Relaxed crystal structures

ZnScGaO4 (P2/m), relaxed in HSE06:
{"group": "P2/m", "cell": {"a": 5.665, "b": 3.247, "c": 8.865, "beta": 102.96}, "sites": [["Sc", "1a", 0, 0, 0], ["Sc", "1e", 0.5, 0.5, 0], ["Zn", "2m", 0.2197, 0, 0.6602], ["Ga", "2n", 0.7125, 0.5, 0.6503], ["O", "2m", 0.2921, 0, 0.89], ["O", "2n", 0.7916, 0.5, 0.8762], ["O", "2m", 0.1369, 0, 0.3746], ["O", "2n", 0.6223, 0.5, 0.3902]]}

Zn2GaO2(BO3) (Pbam), relaxed in HSE06:
{"group": "Pbam", "cell": {"a": 9.39, "b": 12.197, "c": 3.01}, "sites": [["Zn", "2a", 0, 0, 0], ["Zn", "2d", 0, 0.5, 0.5], ["Zn", "4g", -0.0017, 0.2782, 0], ["Ga", "4h", 0.2391, 0.1169, 0.5], ["B", "4h", 0.2665, 0.3628, 0.5], ["O", "4h", 0.3426, 0.4598, 0.5], ["O", "4g", 0.1093, 0.1426, 0], ["O", "4h", 0.1209, 0.3617, 0.5], ["O", "4g", 0.3765, 0.0823, 0], ["O", "4h", 0.3386, 0.2643, 0.5]]}

MgZnGa2S5 (P3m1), relaxed in HSE06:
{"group": "P3m1", "cell": {"a": 3.749, "c": 15.724}, "sites": [["Mg", "1a", 0, 0, 0], ["S", "1b", "1/3", "2/3", 0.0825], ["Zn", "1b", "1/3", "2/3", 0.2203], ["S", "1c", "2/3", "1/3", 0.2869], ["Ga", "1c", "2/3", "1/3", 0.4282], ["S", "1a", 0, 0, 0.4876], ["S", "1b", "1/3", "2/3", 0.7106], ["Ga", "1c", "2/3", "1/3", 0.7739], ["S", "1c", "2/3", "1/3", 0.9117]]}

MgZnGa2S5 (Pm), relaxed in HSE06:
{"group": "Pm", "cell": {"a": 6.506, "b": 3.744, "c": 16.239, "beta": 89.93}, "sites": [["Mg", "1a", 0, 0, 0], ["Mg", "1b", 0.4873, 0.5, 0.0021], ["S", "1a", 0.325, 0, 0.0821], ["S", "1b", 0.8278, 0.5, 0.0855], ["Zn", "1a", 0.3243, 0, 0.2164], ["Ga", "1b", 0.8279, 0.5, 0.2183], ["S", "1a", 0.6629, 0, 0.2771], ["S", "1b", 0.1535, 0.5, 0.2805], ["Zn", "1a", 0.6494, 0, 0.4256], ["Ga", "1b", 0.1575, 0.5, 0.4253], ["S", "1a", -0.0094, 0, 0.4739], ["S", "1b", 0.4811, 0.5, 0.4734], ["S", "1a", 0.3307, 0, 0.7241], ["S", "1b", 0.8275, 0.5, 0.7242], ["Ga", "1a", 0.6627, 0, 0.7852], ["Ga", "1b", 0.1614, 0.5, 0.7824], ["S", "1a", 0.6625, 0, 0.92], ["S", "1b", 0.1597, 0.5, 0.9168]]}

ZnGaO(BO3) (Pnma), relaxed in r2SCAN:
{"group": "Pnma", "cell": {"a": 9.243, "b": 3.079, "c": 9.33}, "sites": [["Ga", "4c", 0.1169, 0.25, 0.5664], ["Zn", "4c", 0.1006, 0.25, 0.1869], ["B", "4c", 0.1648, 0.25, 0.8705], ["O", "4c", 0.02, 0.25, 0.8743], ["O", "4c", 0.2378, 0.25, 0.7395], ["O", "4c", 0.2453, 0.25, -0.002], ["O", "4c", 0.0069, 0.25, 0.3863]]}

MgZnGaBr7 (Cc), relaxed in HSE06:
{"group": "Cc", "cell": {"a": 10.546, "b": 10.488, "c": 14.257, "beta": 119.26}, "sites": [["Mg", "4a", 0, -0.0311, 0], ["Zn", "4a", 0.1961, 0.1403, 0.8246], ["Ga", "4a", 0.7898, 0.1508, 0.6827], ["Br", "4a", 0.9879, 0.2948, 0.7573], ["Br", "4a", 0.4141, 0.2334, -0.0342], ["Br", "4a", 0.5732, 0.2471, 0.5583], ["Br", "4a", 0.1421, 0.9527, -0.1047], ["Br", "4a", 0.2339, 1.088, 0.6763], ["Br", "4a", 0.7587, 0.076, 0.8273], ["Br", "4a", 0.8342, -0.0247, 0.5997]]}

MgZnGaS3Cl (Pm), relaxed in HSE06:
{"group": "Pm", "cell": {"a": 6.524, "b": 3.749, "c": 12.635, "beta": 90.23}, "sites": [["Mg", "1a", 0, 0, 0], ["Mg", "1b", 0.488, 0.5, 0.0025], ["S", "1a", 0.3264, 0, 0.1023], ["S", "1b", 0.8292, 0.5, 0.1073], ["Zn", "1a", 0.3268, 0, 0.2758], ["Ga", "1b", 0.8311, 0.5, 0.2787], ["S", "1a", 0.6663, 0, 0.3526], ["S", "1b", 0.1571, 0.5, 0.3568], ["Zn", "1a", 0.6554, 0, 0.5456], ["Ga", "1b", 0.1636, 0.5, 0.5445], ["S", "1a", 0.9971, 0, 0.6048], ["S", "1b", 0.4874, 0.5, 0.6042], ["Cl", "1a", 0.6648, 0, 0.8952], ["Cl", "1b", 0.155, 0.5, 0.8897]]}

MgZnGaS3Cl (Pc), relaxed in HSE06:
{"group": "Pc", "cell": {"a": 12.651, "b": 7.531, "c": 6.497, "beta": 89.72}, "sites": [["Mg", "2a", 0.0007, 0.8804, 0.0081], ["Mg", "2a", 0, 0.3703, 0], ["S", "2a", 0.1011, 0.8752, 0.3372], ["S", "2a", 0.1066, 0.3742, 0.3361], ["Zn", "2a", 0.2743, 0.8729, 0.3355], ["Ga", "2a", 0.2777, 0.3773, 0.3339], ["S", "2a", 0.3537, 0.871, 0.6727], ["S", "2a", 0.3533, 0.3794, 0.6634], ["Ga", "2a", 0.5405, 0.8712, 0.6664], ["Zn", "2a", 0.5475, 0.3785, 0.6737], ["S", "2a", 0.5992, 0.8808, 0.9982], ["S", "2a", 0.607, 0.369, 0.0086], ["Cl", "2a", 0.8901, 0.8706, 0.6776], ["Cl", "2a", 0.8936, 0.3795, 0.6659]]}

LuZnGaO4 (P2/m), relaxed in HSE06:
{"group": "P2/m", "cell": {"a": 5.908, "b": 3.381, "c": 8.662, "beta": 103.62}, "sites": [["Lu", "1a", 0, 0, 0], ["Lu", "1e", 0.5, 0.5, 0], ["Zn", "2m", 0.2146, 0, 0.6468], ["Ga", "2n", 0.7094, 0.5, 0.6389], ["O", "2m", 0.2893, 0, 0.8804], ["O", "2n", 0.7887, 0.5, 0.8675], ["O", "2m", 0.1414, 0, 0.3813], ["O", "2n", 0.6201, 0.5, 0.3925]]}

LuZnGaO4 (P21/c), relaxed in HSE06:
{"group": "P2_1/c", "cell": {"a": 8.652, "b": 6.78, "c": 5.857, "beta": 102.62}, "sites": [["Lu", "4e", 0.0212, 0.6245, 0.7582], ["Zn", "4e", 0.6545, 0.6275, 0.9664], ["Ga", "4e", 0.6388, 0.1227, 0.9666], ["O", "4e", 0.8863, 0.6391, 0.0388], ["O", "4e", 0.8647, 0.1093, 0.0493], ["O", "4e", 0.3665, 0.6334, 0.8653], ["O", "4e", 0.4002, 0.1214, 0.8859]]}

LuZnGaO4 (P4122), relaxed in HSE06:
{"group": "P4_122", "cell": {"a": 6.189, "c": 8.663}, "sites": [["Lu", "4a", 0, 0.272, 0], ["Ga", "4b", 0.5, 0.269, 0], ["Zn", "4c", 0.2496, 0.2496, 0.375], ["O", "8d", 0.9682, 0.2665, 0.254], ["O", "8d", 0.5045, 0.2722, 0.2292]]}

MgZnGaS3Cl (P21/c), relaxed in HSE06:
{"group": "P2_1/c", "cell": {"a": 12.988, "b": 7.493, "c": 6.496, "beta": 89.43}, "sites": [["Mg", "4e", -0.007, 0.6256, 0.7426], ["Cl", "4e", 0.1061, 0.6261, 0.0771], ["S", "4e", 0.1024, 0.1215, 0.0893], ["Zn", "4e", 0.3064, 0.6234, 0.0863], ["Ga", "4e", 0.2769, 0.124, 0.0838], ["S", "4e", 0.3502, 0.6156, 0.4264], ["S", "4e", 0.3458, 0.1357, 0.4086]]}

MgZnGaS3Cl (P21/m), relaxed in HSE06:
{"group": "P2_1/m", "cell": {"a": 6.49, "b": 3.762, "c": 12.827, "beta": 90.41}, "sites": [["Mg", "2e", 0.7365, 0.75, 0.0074], ["Cl", "2e", 0.0832, 0.75, 0.1033], ["S", "2e", 0.5813, 0.25, 0.1072], ["Zn", "2e", 0.0835, 0.75, 0.3086], ["Ga", "2e", 0.5884, 0.25, 0.2834], ["S", "2e", 0.4291, 0.75, 0.3514], ["S", "2e", 0.9094, 0.25, 0.355]]}

MgZnGaS3Cl (P2/c), relaxed in HSE06:
{"group": "P2/c", "cell": {"a": 12.828, "b": 7.509, "c": 6.484, "beta": 90.07}, "sites": [["Mg", "2e", 0, 0.1332, 0.25], ["Mg", "2e", 0, 0.6117, 0.25], ["Cl", "4g", 0.1058, 0.8811, 0.0865], ["S", "4g", 0.105, 0.3692, 0.0781], ["Zn", "4g", 0.3134, 0.8733, 0.0854], ["Ga", "4g", 0.2808, 0.3729, 0.0801], ["S", "4g", 0.3575, 0.8658, 0.4268], ["S", "4g", 0.3496, 0.3857, 0.4076]]}
